Relaxed structures from a DFT study of an N vacancy near the interface of SiO2 on GaN(1-100)

They can include metastable forms and reference structures, such as a clean host or a free molecule. Learned potentials proposed many of the starting structures, and made any amorphous part.

A periodic cell (Ga160H8N159O140Si70, net moment 1 μB), relaxed in HSE06:
537
Lattice="12.7344 10.3688 0 -12.7344 10.3688 0 -0.7418 0.9081 25.2844" pbc="T T T"
N -1.834 4.682 0.429
N -1.845 15.061 0.407
N -11.236 10.014 0.547
Ga -1.822 2.702 0.607
N 4.571 4.834 0.637
Ga 1.395 8.04 0.611
N 10.824 9.866 0.6
N 1.466 10.031 0.613
Ga -1.831 13.088 0.593
N 4.576 15.203 0.634
Ga -1.811 18.288 0.625
Ga 1.405 18.397 0.575
Ga 1.4 2.763 0.697
N -5.019 4.606 0.707
N 1.39 4.721 0.683
Ga -1.801 7.927 0.659
Ga -4.997 8.014 0.705
Ga 7.743 8.016 0.704
N -1.883 9.883 0.656
Ga 1.411 13.152 0.691
N -5.022 14.975 0.702
N 1.405 15.102 0.666
Ga -8.185 8.056 0.808
Ga 4.553 8.051 0.813
N -8.128 10.012 0.834
N 4.629 10.007 0.844
Ga -8.145 13.245 0.813
Ga 4.598 13.245 0.811
N -5.042 9.985 0.918
N 7.717 9.985 0.916
Ga -5.004 13.062 0.948
Ga 7.738 13.061 0.949
Ga 12.528 10.506 1.43
Ga -3.393 5.355 1.55
Ga -0.251 5.419 1.476
Ga -0.214 10.603 1.503
Ga -3.395 15.729 1.542
Ga -0.251 15.766 1.452
N -0.183 17.713 1.537
N -0.22 2.113 1.594
Ga 2.964 5.471 1.599
N -3.391 7.306 1.632
N -0.182 7.371 1.593
N -0.223 12.554 1.575
Ga 2.97 15.846 1.596
N -3.385 17.677 1.629
Ga -6.563 5.424 1.656
Ga 6.17 5.423 1.655
N -6.578 7.368 1.691
N 2.92 7.414 1.678
N 6.164 7.367 1.691
Ga -9.773 10.645 1.7
Ga -3.389 10.578 1.729
Ga 2.992 10.647 1.701
Ga 9.376 10.577 1.733
N -3.33 12.523 1.729
N 9.409 12.52 1.733
N -9.755 12.594 1.692
N 2.987 12.598 1.692
N 2.916 17.789 1.672
Ga -6.6 10.636 1.841
Ga 6.161 10.634 1.843
N -6.624 12.575 1.839
N 6.118 12.573 1.839
N -0.23 4.78 3.35
N -0.229 15.154 3.339
Ga -0.199 18.419 3.342
Ga -0.223 2.817 3.421
N -3.387 4.774 3.423
N 2.973 4.808 3.439
Ga -0.201 8.004 3.428
N -0.206 9.97 3.38
Ga -0.223 13.189 3.415
N -3.378 15.15 3.418
N 2.965 15.186 3.437
Ga -3.358 2.818 3.527
Ga 2.962 2.849 3.51
Ga -9.815 8.042 3.498
Ga -6.587 8.002 3.527
Ga -3.386 7.968 3.469
Ga 2.946 8.021 3.506
Ga 6.171 8.001 3.527
Ga 9.376 7.988 3.464
N -3.391 9.928 3.531
N 9.453 9.947 3.547
N -9.868 10 3.521
N 2.976 9.98 3.507
Ga -3.361 13.193 3.522
Ga 2.968 13.225 3.508
N -6.577 15.172 3.497
N 6.15 15.172 3.498
N -6.619 9.953 3.616
N 6.183 9.952 3.619
Ga -6.588 13.22 3.612
Ga 6.154 13.22 3.612
Ga -1.789 5.415 4.349
Ga 1.352 5.424 4.343
Ga -1.776 15.803 4.335
Ga 1.34 15.813 4.329
N -1.77 2.198 4.424
N 1.354 2.221 4.392
Ga -4.967 5.423 4.392
Ga 4.55 5.444 4.402
N -8.213 7.398 4.421
N -4.979 7.369 4.421
N -1.778 7.367 4.39
N 1.358 7.378 4.415
N 4.549 7.39 4.425
N 7.784 7.376 4.417
Ga -11.519 10.629 4.448
Ga -1.775 10.591 4.382
Ga 1.358 10.617 4.373
N -1.772 12.549 4.409
N -4.96 12.557 4.446
N 1.358 12.575 4.378
Ga -4.958 15.797 4.388
Ga 4.542 15.818 4.4
N -1.743 17.771 4.373
N 1.325 17.783 4.398
Ga -8.243 10.618 4.462
Ga -4.981 10.597 4.452
Ga 4.558 10.616 4.458
Ga 7.82 10.598 4.458
Ga 11.1 10.605 4.46
N -8.203 12.572 4.461
N 4.541 12.572 4.459
N 7.782 12.557 4.452
Ga 1.361 2.841 6.233
N -4.973 4.789 6.234
N -1.796 4.792 6.206
N 1.364 4.797 6.198
N 4.56 4.799 6.24
Ga -1.779 8.009 6.234
N -1.784 9.964 6.223
N 1.369 9.976 6.213
Ga -1.792 13.205 6.231
Ga 1.363 13.211 6.213
N -4.97 15.158 6.229
N -1.794 15.165 6.189
N 1.362 15.171 6.182
N 4.558 15.168 6.237
Ga -1.77 18.383 6.239
Ga -1.791 2.836 6.252
Ga -8.195 8.021 6.266
Ga -4.979 8.012 6.258
Ga 1.372 8.019 6.251
Ga 4.55 8.02 6.267
Ga 7.766 8.013 6.258
N -11.358 9.969 6.28
N -8.196 9.972 6.277
N -4.979 9.964 6.275
N 4.55 9.971 6.274
N 7.767 9.965 6.28
N 10.944 9.958 6.292
Ga -8.184 13.214 6.276
Ga -4.968 13.203 6.269
Ga 4.554 13.213 6.273
Ga 7.77 13.203 6.274
Ga 1.364 18.391 6.256
Ga 2.953 5.436 7.14
N 2.949 12.569 7.143
Ga -6.567 15.799 7.149
Ga -3.375 15.792 7.149
Ga -0.216 15.798 7.146
Ga 2.95 15.803 7.135
N -0.215 2.194 7.17
Ga -3.379 5.424 7.156
Ga -0.216 5.431 7.152
N -6.591 7.381 7.164
N -3.371 7.376 7.155
N -0.199 7.383 7.204
N 2.955 7.388 7.2
N 6.154 7.381 7.164
Ga -9.778 10.615 7.186
Ga -6.587 10.61 7.159
Ga -3.372 10.608 7.153
Ga -0.206 10.608 7.154
Ga 2.95 10.612 7.159
Ga 6.155 10.609 7.16
Ga 9.356 10.61 7.182
N -9.783 12.57 7.154
N -6.572 12.568 7.162
N -3.376 12.566 7.177
N -0.214 12.566 7.151
N 6.164 12.568 7.164
N 9.356 12.567 7.191
Ga 6.163 15.799 7.15
N -3.363 17.742 7.154
N -0.198 17.746 7.211
N 2.948 17.754 7.2
Ga -0.205 20.973 7.199
Ga -0.223 2.839 8.992
N -3.381 4.788 8.999
N -0.22 4.797 8.995
N 2.955 4.799 8.973
Ga -6.593 8.018 9.004
Ga -3.364 8.018 8.986
Ga 6.146 8.018 9.004
N -9.773 9.971 9.011
N -6.59 9.968 8.982
N -3.381 9.975 8.985
N -0.205 9.968 8.987
N 2.956 9.973 8.988
N 6.146 9.968 8.983
N 9.349 9.973 9.01
Ga -9.773 13.209 8.975
Ga -6.568 13.211 8.991
Ga -3.39 13.204 9.017
Ga -0.223 13.206 8.977
Ga 2.96 13.206 8.966
Ga 6.166 13.211 8.992
Ga 9.343 13.207 9.029
N -6.563 15.165 8.989
N -3.379 15.155 8.992
N -0.221 15.163 8.987
N 2.953 15.165 8.967
N 6.17 15.165 8.99
Ga -3.361 18.386 8.988
N -0.204 20.334 9.024
Ga -0.18 8.02 9.056
Ga 2.957 8.027 9.056
Ga -0.18 18.386 9.064
Ga 2.955 18.395 9.059
N -1.802 2.203 9.948
N 1.372 2.18 9.867
Ga -4.967 5.408 9.935
Ga 4.56 5.442 9.874
Ga 1.371 5.458 9.909
N -4.971 7.362 9.857
N -1.781 7.37 9.949
N 7.766 7.36 9.859
Ga -8.178 10.595 9.915
Ga -4.996 10.625 9.87
Ga -1.788 10.61 9.905
Ga 1.379 10.582 9.933
Ga 4.551 10.595 9.905
Ga 7.733 10.626 9.883
Ga 10.943 10.61 9.925
N 1.369 12.548 9.857
N -8.165 12.557 9.868
N -4.992 12.582 9.947
N -1.8 12.571 9.936
N 4.565 12.556 9.863
Ga -4.964 15.776 9.932
Ga -1.804 15.783 9.948
Ga 1.37 15.824 9.905
Ga 4.557 15.81 9.872
Ga -1.805 5.416 9.953
N -8.184 7.391 9.978
N 4.552 7.393 9.977
Ga -11.351 10.582 9.953
N 7.738 12.583 9.955
N -1.782 17.736 9.954
N 1.401 7.403 10.077
N 1.402 17.768 10.082
Ga 1.379 2.873 11.642
Ga -4.962 8.037 11.642
Ga 7.773 8.036 11.644
Ga 1.375 13.24 11.634
N 1.362 4.836 11.718
N 4.563 4.804 11.676
N -8.199 9.959 11.732
N -5.012 9.981 11.668
N -1.786 9.955 11.72
N 4.531 9.96 11.724
N 7.719 9.98 11.679
N 10.946 9.955 11.738
Ga -8.178 13.216 11.666
Ga 4.553 13.215 11.663
N 1.36 15.202 11.713
N 4.561 15.172 11.674
Ga -1.793 2.85 11.784
N -4.947 4.778 11.797
N -1.828 4.799 11.805
Ga -8.158 8.024 11.844
Ga -1.776 8.007 11.771
Ga 4.576 8.025 11.842
N -11.346 9.932 11.773
N 1.384 9.934 11.755
Ga -5.019 13.203 11.809
Ga -1.793 13.218 11.773
Ga 7.712 13.204 11.816
N -4.946 15.146 11.792
N -1.828 15.166 11.8
Ga -1.778 18.375 11.776
Ga 1.411 8.014 12.013
Ga 1.412 18.382 12.018
N -9.781 12.598 12.519
N 2.948 12.596 12.513
N -0.162 2.148 12.614
N -6.483 7.333 12.605
N 6.25 7.333 12.605
N -3.414 7.425 12.644
Ga -3.408 10.583 12.586
Ga 9.322 10.583 12.599
N -3.395 12.516 12.634
N -0.165 12.517 12.608
N 9.336 12.517 12.643
Ga -6.586 15.746 12.648
Ga 6.145 15.746 12.648
Ga 2.984 15.778 12.649
N -3.415 17.791 12.648
Ga -0.213 5.371 12.75
Ga 2.986 5.412 12.653
Ga -6.596 10.546 12.666
Ga -0.203 10.547 12.688
Ga 6.131 10.545 12.666
Ga -9.769 10.617 12.724
Ga 2.96 10.616 12.712
N -6.64 12.509 12.721
N 6.089 12.509 12.723
Ga -0.214 15.738 12.745
Ga -0.202 20.915 12.701
Ga -3.392 5.444 12.811
Ga -3.393 15.81 12.808
N -0.242 7.326 12.905
N -0.243 17.692 12.907
N 3.102 7.37 13.1
N 3.104 17.735 13.102
H -3.367 12.788 13.616
H 9.364 12.789 13.626
O 2.88 14.814 14.148
Si 0.042 2.764 14.243
O -0.182 4.342 14.249
O 2.888 4.447 14.152
Si -3.517 8.183 14.249
O -6.634 9.533 14.184
O 6.092 9.532 14.184
O -3.574 9.775 14.181
O 9.157 9.771 14.192
H -9.838 10.29 14.207
H 2.884 10.281 14.194
Si 0.037 13.132 14.238
Si -9.836 13.232 14.16
Si 2.891 13.23 14.155
O -0.186 14.71 14.245
O -6.742 14.775 14.175
O 5.982 14.775 14.175
Si -6.359 7.964 14.25
Si 6.372 7.964 14.251
O -0.228 9.616 14.261
Si -6.975 13.207 14.325
Si 5.749 13.207 14.326
Si -3.519 18.547 14.253
O -0.228 19.98 14.271
Si -0.586 8.08 14.51
Si -0.587 18.443 14.512
O -3.271 5.05 14.59
O -3.279 15.405 14.585
O 1.512 2.303 14.779
O -8.458 12.724 14.815
O 1.506 12.668 14.774
O 4.266 12.72 14.812
O -7.52 7.074 14.937
O 5.21 7.075 14.937
Si 3.635 7.482 14.88
O -4.903 7.602 14.884
O 7.827 7.599 14.885
O -2.13 7.761 14.932
Si 3.638 17.845 14.88
O -2.131 18.122 14.933
O -1.08 1.931 15.05
O -1.082 12.303 15.051
O -6.065 12.524 15.436
O 6.654 12.529 15.443
O -9.04 8.909 15.676
O 3.692 8.914 15.678
O 2.85 6.451 15.838
O 0.157 7.392 15.758
O 2.853 16.815 15.838
O 0.158 17.753 15.758
Si -3.378 4.721 16.159
Si -3.38 15.086 16.156
O -4.84 4.148 16.498
O -4.836 14.507 16.511
Si -1.369 2.305 16.59
O -2.356 3.548 16.588
Si -1.368 12.675 16.592
O -2.353 13.919 16.592
Si -5.47 13.077 16.826
Si 7.266 13.086 16.823
O 8.251 11.869 17.132
O -4.497 11.855 17.154
O -3.128 16.251 17.243
O 0.031 2.73 17.257
O -3.128 5.874 17.259
Si -8.834 9.159 17.28
Si 3.894 9.163 17.283
O 0.029 13.099 17.268
Si 0.094 7.587 17.377
O -1.962 11.411 17.394
O 10.776 11.412 17.401
Si 0.096 17.955 17.375
Si 2.785 6.417 17.468
Si 2.786 16.783 17.468
O 0.394 9.161 17.588
O -9.938 10.289 17.638
O 2.788 10.29 17.642
O 0.398 19.53 17.581
O 1.245 6.588 17.925
O 1.246 16.957 17.926
O -9.102 7.705 17.956
O 3.628 7.709 17.958
O -7.449 9.626 18
O 5.278 9.632 18.004
O -6.444 13.336 18.069
O 6.31 13.342 18.08
O 3.418 5.102 18.151
O -1.252 7.281 18.192
Si -3.37 11.448 18.19
Si 9.361 11.46 18.185
O 3.414 15.465 18.151
O -1.252 17.653 18.188
Si -11.29 9.989 18.475
Si 1.439 9.988 18.483
Si -2.616 6.54 18.632
Si -2.622 16.916 18.618
Si 0.437 2.51 18.801
O -3.686 10.021 18.79
O 9.019 10.039 18.786
Si 0.434 12.877 18.812
O 1.648 3.47 19.112
O -3.79 7.516 19.148
O -11.912 11.34 19.051
O 0.816 11.337 19.06
O 1.648 13.833 19.126
O -3.797 17.896 19.124
Si 3.102 4.038 19.34
O -3.311 12.597 19.328
O 9.418 12.615 19.318
Si 3.106 14.4 19.34
O -8.583 13.195 19.39
O 4.157 13.189 19.379
Si -7.001 12.939 19.52
Si 5.739 12.939 19.525
Si -7.101 9.855 19.593
Si 5.626 9.857 19.598
O -0.778 2.943 19.749
O 1.843 9.013 19.679
O 1.849 19.381 19.669
Si -4.172 8.911 19.837
Si 8.551 8.915 19.825
O -6.698 11.397 19.831
O 6.039 11.397 19.836
O -0.78 13.304 19.764
O -2.3 5.606 19.942
O -2.315 15.979 19.927
O -5.785 9 20.037
O 6.939 8.994 20.038
Si -2.131 2.396 20.412
Si -2.134 12.761 20.428
O -8.413 9.565 20.517
O 4.313 9.573 20.524
O -6.348 13.792 20.739
O 6.383 13.791 20.749
O 3.117 4.696 20.805
Si -9.808 8.779 20.827
Si 2.919 8.787 20.84
O 3.138 15.055 20.806
O 3.32 7.248 20.923
O 10.905 11.278 20.926
O 3.326 17.607 20.905
O -1.834 11.288 20.978
O -4.564 5.317 21.167
O 5.473 5.821 21.229
O -3.308 9.111 21.209
O 9.426 9.109 21.19
O -4.578 15.698 21.157
O 5.488 16.196 21.231
Si -2.964 5.074 21.329
Si -2.978 15.449 21.315
O -2.632 3.493 21.479
Si 3.877 5.895 21.532
O -2.648 13.87 21.474
Si -6.05 15.157 21.544
Si 3.889 16.262 21.527
Si 6.693 15.156 21.55
O -0.674 8.99 21.784
Si -2.019 9.913 21.8
O -0.674 19.36 21.757
Si -2.017 20.285 21.767
O -10.666 9.149 22.132
O 2.061 9.162 22.145
O -2.385 5.748 22.719
O -2.394 16.124 22.7
Si 0.585 9.292 22.796
Si 0.587 19.659 22.767
O 3.481 5.797 23.11
O -12.405 10.878 23.088
O 0.316 10.875 23.128
O 3.492 16.17 23.105
O -6.04 15.042 23.167
O 6.702 15.047 23.174
O -2.212 10.409 23.319
O 10.522 10.44 23.275
O -4.522 11.034 23.844
O 8.195 11.048 23.8
O -10.082 11.274 23.81
O -7.302 11.07 23.906
O 5.428 11.066 23.91
O 2.632 11.251 23.866
O -4.469 16.961 23.948
O -4.456 6.593 23.962
Si -2.852 6.446 24.115
O -7.099 6.816 24.143
O 5.628 6.811 24.14
Si -2.864 16.821 24.093
O 0.55 18.793 24.124
O 0.557 8.433 24.158
Si -11.615 11.659 24.227
Si -5.832 5.849 24.261
Si -2.989 11.392 24.297
Si 9.727 11.403 24.257
Si 1.1 11.652 24.274
Si -5.84 16.213 24.255
O -2.307 18.282 24.347
O -2.653 2.593 24.366
O 0.796 2.848 24.364
Si 4.037 6.618 24.374
O -2.286 7.901 24.389
O -2.64 12.953 24.371
O 0.794 13.213 24.374
Si 4.044 16.988 24.372
O -9.255 8.095 24.529
O 3.481 8.096 24.531
H -5.693 8.729 24.476
H 7.045 8.728 24.474
Si -8.7 11.673 24.508
Si 4.033 11.665 24.519
Si -5.871 11.535 24.56
Si 6.863 11.535 24.555
O -8.652 13.264 24.559
O 4.075 13.257 24.557
O -5.774 13.106 24.671
O 6.952 13.106 24.673
H 0.679 5.955 24.999
H 0.697 16.34 24.984
